Relaxed surfaces of HfBi5O19FN4 (P1)

Miller indices refer to the conventional cell with roughly a = 5.6 Å, b = 5.6 Å, c = 12.5 Å, alpha = 89.9°, beta = 102.5°, gamma = 90.5°. A slab's termination, or an adsorbate's site, needn't be the most stable one. Unless it was free, the lattice is the bulk crystal's, which may come from another functional.

A (001) slab (5 Bi, 1 F, 1 Hf, 4 N and 19 O atoms), relaxed in r2SCAN+rVV10 with the first 10 atoms held:
30
Lattice="5.5943 0 0 0.0675 5.5962 0 0 0 26.943" pbc="T T F"
O 4.273 1.315 12.124
O 4.497 3.964 12.142
O 1.549 4.156 12.127
O 1.354 1.481 12.297
Bi 3.081 5.4 13.339
Hf 0.103 2.75 13.396
O 4.803 1.413 14.772
O 1.444 3.624 14.775
O 4.391 4.071 14.786
F 1.92 0.904 15.148
O 5.528 2.901 7.55
O 3.142 5.355 7.704
N 0.035 2.821 8.737
N 2.92 5.568 8.854
O 1.994 0.836 9.251
O 4.908 2.008 9.433
O 0.867 3.543 9.406
O 3.541 4.931 9.806
Bi 2.872 2.699 10.952
Bi 0.189 5.576 10.951
Bi 3.12 2.703 16.013
Bi 0.178 5.325 16.014
O 0.967 1.871 17.439
O 3.839 0.521 17.465
O 2.35 4.576 17.463
O 5.027 3.424 17.619
N 3.049 5.427 18.139
N 0.251 2.6 18.208
O 2.89 5.586 19.308
O 0.312 2.545 19.399

A (001) slab (10 Bi, 2 F, 2 Hf, 8 N and 38 O atoms), relaxed in r2SCAN+rVV10 with the first 32 atoms held:
60
Lattice="5.5943 0 0 0.0675 5.5962 0 0 0 39.1224" pbc="T T F"
Bi 3.081 5.4 13.339
Hf 0.103 2.75 13.396
O 4.803 1.413 14.772
O 1.444 3.624 14.775
O 4.391 4.071 14.786
F 1.92 0.904 15.148
Bi 3.152 2.673 16.037
Bi 0.203 5.294 16.04
O 3.846 0.521 17.501
O 1.028 1.839 17.525
O 2.344 4.564 17.49
O 5.052 3.392 17.588
N 0.295 2.608 18.238
N 3.089 5.378 18.182
O 0.348 2.644 19.443
O 3.006 5.45 19.379
O 0.216 5.46 19.679
O 3.146 2.625 19.755
N 0.259 5.426 20.888
N 3.086 2.615 20.958
O 1.005 0.573 21.566
O 2.271 3.402 21.606
O 5.085 4.638 21.574
O 3.82 1.837 21.686
Bi 0.314 2.621 23.111
Bi 3.07 5.349 23.113
O 4.611 1.029 24.322
O 1.663 1.221 24.307
O 4.455 3.976 24.303
O 1.536 4.142 24.476
Bi 3.195 2.464 25.519
Hf 0.285 5.411 25.575
O 5.528 2.907 7.566
O 3.157 5.331 7.743
N 5.626 2.824 8.752
N 2.908 5.577 8.881
O 1.977 0.852 9.239
O 4.903 2.009 9.445
O 0.861 3.545 9.426
O 3.509 4.964 9.865
Bi 2.869 2.7 10.97
Bi 0.187 5.578 10.97
O 4.28 1.325 12.149
O 4.489 3.97 12.16
O 1.541 4.148 12.151
O 1.359 1.477 12.313
O 1.572 0.672 26.941
O 5.001 4.065 26.94
O 4.505 1.137 26.965
F 2.122 3.548 27.344
Bi 0.286 2.399 28.191
Bi 3.294 5.37 28.19
O 2.47 1.638 29.643
O 4.029 3.178 29.644
O 1.149 4.532 29.607
O 5.144 0.489 29.807
N 3.167 2.491 30.317
N 0.436 5.259 30.384
O 2.999 2.66 31.483
O 0.508 5.195 31.575
